Relaxed structures: Ag3In with Cu on 3 of 15 Ag sites and Sn on 1 of 5 In sites

The cell and atoms relaxed within their starting symmetry. The learned potential PET-MAD chose the sites of any additives.

The crystal (Ag12Cu3In4Sn), relaxed in r2SCAN:
{"group": "Cm", "cell": {"a": 16.356, "b": 5.971, "c": 7.306, "beta": 99.62}, "sites": [["Ag", "2a", 0.0962, 0, 0.4235], ["Ag", "2a", 0.197, 0.5, 0.7949], ["Ag", "2a", 0.3162, 0, 0.169], ["Ag", "2a", 0.4913, 0, 0.0512], ["Ag", "4b", 0.0411, 0.2468, 0.7341], ["Ag", "4b", 0.1528, 0.2512, 0.1109], ["Ag", "4b", 0.2497, 0.2549, 0.4808], ["Ag", "4b", 0.3538, 0.2571, 0.8526], ["Cu", "2a", 0.4001, 0.5, 0.568], ["Cu", "4b", 0.4525, 0.2765, 0.3222], ["In", "2a", 0.0913, 0.5, 0.4196], ["In", "2a", 0.1991, 0, 0.799], ["In", "2a", 0.3107, 0.5, 0.1774], ["In", "2a", 0.4971, 0.5, 0.0377], ["Sn", "2a", 0.4015, 0, 0.5584]]}
